Relaxed surfaces of ZnY2SbBr (R-3m)

Miller indices refer to the conventional cell with roughly a = 4.3 Å, c = 51.3 Å. A slab's termination, or an adsorbate's site, needn't be the most stable one. Unless it was free, the lattice is the bulk crystal's, which may come from another functional.

A (0001) slab (2 Br, 2 Sb, 4 Y and 2 Zn atoms), relaxed in RPBE:
10
Lattice="4.2645 0 0 -2.1322 3.6931 0 0 0 29.8827" pbc="T T F"
Br 0 0 7.478
Y 0 2.462 9.228
Sb 2.132 1.231 10.985
Y 0 0 12.897
Zn 0 2.462 14.892
Zn 2.132 1.231 14.991
Y 0 0 16.986
Sb 0 2.462 18.898
Y 2.132 1.231 20.655
Br 0 0 22.405

A (0001) slab with OH added as an adsorbate (6 Br, 1 H, 1 O, 6 Sb, 12 Y and 6 Zn atoms), relaxed in RPBE with the first 18 atoms held:
32
Lattice="0 7.3863 0 -6.3967 3.6931 0 0 0 29.8827" pbc="T T F"
Br 0 0 6.228
Br -2.132 3.693 6.228
Br -4.264 7.386 6.228
Y -4.264 2.462 7.978
Y 0 2.462 7.978
Y -2.132 6.155 7.978
Sb -2.132 1.231 9.734
Sb -4.264 4.924 9.734
Sb 0 4.924 9.734
Y 0 0 11.647
Y -2.132 3.693 11.647
Y -4.264 7.386 11.647
Zn -4.264 2.462 13.641
Zn 0 2.462 13.641
Zn -2.132 6.155 13.641
Zn -2.132 1.231 13.742
Zn -4.264 4.924 13.742
Zn 0 4.924 13.742
Y -2.257 3.765 15.751
Y 0 7.242 15.751
Y -4.139 7.458 15.751
Sb 0 2.462 17.302
Sb -4.264 2.462 17.783
Sb -2.132 6.155 17.783
Y -1.927 1.35 19.503
Y 0 4.687 19.503
Y -4.47 5.043 19.503
O 0 2.462 20.367
H 0 2.462 21.344
Br -2.51 3.911 21.264
Br 0 6.95 21.264
Br -3.886 7.605 21.264

A (0001) slab with O2H added as an adsorbate (6 Br, 1 H, 2 O, 6 Sb, 12 Y and 6 Zn atoms), relaxed in RPBE with the first 18 atoms held:
33
Lattice="0 7.3863 0 -6.3967 3.6931 0 0 0 29.8827" pbc="T T F"
Br 0 0 6.228
Br -2.132 3.693 6.228
Br -4.264 7.386 6.228
Y -4.264 2.462 7.978
Y 0 2.462 7.978
Y -2.132 6.155 7.978
Sb -2.132 1.231 9.734
Sb -4.264 4.924 9.734
Sb 0 4.924 9.734
Y 0 0 11.647
Y -2.132 3.693 11.647
Y -4.264 7.386 11.647
Zn -4.264 2.462 13.641
Zn 0 2.462 13.641
Zn -2.132 6.155 13.641
Zn -2.132 1.231 13.742
Zn -4.264 4.924 13.742
Zn 0 4.924 13.742
Y -0.363 0.276 15.936
Y -4.207 6.937 15.931
Y -1.617 3.991 16.073
Sb -4.173 2.516 16.368
Sb -6.195 6.115 18.143
Sb -2.071 6.341 18.16
Y -5.631 9.068 19.09
O -3.789 2.688 19.55
Y -2.044 1.751 20.506
Y -3.672 4.653 20.541
Br -0.746 4.405 21.259
Br -6.17 4.201 21.832
Br -3.615 7.206 21.911
O -3.039 3.087 22.084
H -3.775 2.666 22.558

A (0001) slab with O2H added as an adsorbate (6 Br, 1 H, 2 O, 6 Sb, 12 Y and 6 Zn atoms), relaxed in RPBE with the first 18 atoms held:
33
Lattice="0 7.3863 0 -6.3967 3.6931 0 0 0 29.8827" pbc="T T F"
Br 0 0 6.228
Br -2.132 3.693 6.228
Br -4.264 7.386 6.228
Y -4.264 2.462 7.978
Y 0 2.462 7.978
Y -2.132 6.155 7.978
Sb -2.132 1.231 9.734
Sb -4.264 4.924 9.734
Sb 0 4.924 9.734
Y 0 0 11.647
Y -2.132 3.693 11.647
Y -4.264 7.386 11.647
Zn -4.264 2.462 13.641
Zn 0 2.462 13.641
Zn -2.132 6.155 13.641
Zn -2.132 1.231 13.742
Zn -4.264 4.924 13.742
Zn 0 4.924 13.742
Y -2.064 3.656 15.746
Y -0.079 7.329 15.751
Y -4.251 7.479 15.751
Sb -6.219 6.05 17.641
Sb -4.266 2.68 17.675
Sb -2.31 6.046 17.683
Y -2.119 1.245 19.223
Y -6.382 8.582 19.227
Y -4.301 4.957 20.287
Br -1.745 3.467 21.071
Br -0.386 7.079 21.069
Br -4.192 7.87 21.05
O -3.938 4.749 22.349
O -5.181 5.54 22.553
H -5.77 4.867 22.95

A (0001) slab with O2H added as an adsorbate (6 Br, 1 H, 2 O, 6 Sb, 12 Y and 6 Zn atoms), relaxed in RPBE with the first 18 atoms held:
33
Lattice="0 7.3863 0 -6.3967 3.6931 0 0 0 29.8827" pbc="T T F"
Br 0 0 6.228
Br -2.132 3.693 6.228
Br -4.264 7.386 6.228
Y -4.264 2.462 7.978
Y 0 2.462 7.978
Y -2.132 6.155 7.978
Sb -2.132 1.231 9.734
Sb -4.264 4.924 9.734
Sb 0 4.924 9.734
Y 0 0 11.647
Y -2.132 3.693 11.647
Y -4.264 7.386 11.647
Zn -4.264 2.462 13.641
Zn 0 2.462 13.641
Zn -2.132 6.155 13.641
Zn -2.132 1.231 13.742
Zn -4.264 4.924 13.742
Zn 0 4.924 13.742
Y -2.066 3.655 15.751
Y -0.067 7.348 15.753
Y -4.264 7.463 15.751
Sb -4.263 2.636 17.661
Sb -6.247 6.07 17.66
Sb -2.283 6.069 17.664
Y -2.129 1.235 19.274
Y -6.391 8.619 19.274
Y -4.239 4.94 20.115
Br -1.78 3.504 21.076
Br -0.365 7.175 21.07
Br -4.252 7.787 21.076
O -4.42 4.837 22.198
O -3.452 5.398 23.144
H -3.876 5.121 23.977

A (0001) slab (6 Br, 6 Sb, 12 Y and 6 Zn atoms), relaxed in RPBE with the first 18 atoms held:
30
Lattice="0 7.3863 0 -6.3967 3.6931 0 0 0 29.8827" pbc="T T F"
Br 0 0 6.228
Br -2.132 3.693 6.228
Br -4.264 7.386 6.228
Y -4.264 2.462 7.978
Y 0 2.462 7.978
Y -2.132 6.155 7.978
Sb -2.132 1.231 9.734
Sb -4.264 4.924 9.734
Sb 0 4.924 9.734
Y 0 0 11.647
Y -2.132 3.693 11.647
Y -4.264 7.386 11.647
Zn -4.264 2.462 13.641
Zn 0 2.462 13.641
Zn -2.132 6.155 13.641
Zn -2.132 1.231 13.742
Zn -4.264 4.924 13.742
Zn 0 4.924 13.742
Y 0 0 15.709
Y -2.132 3.693 15.708
Y -4.265 7.386 15.709
Sb -4.265 2.462 17.63
Sb -0.001 2.463 17.63
Sb -2.132 6.155 17.63
Y -2.132 1.231 19.384
Y -4.265 4.924 19.383
Y 0 4.924 19.384
Br 0.001 0.001 21.137
Br -2.133 3.694 21.136
Br -4.265 7.385 21.137
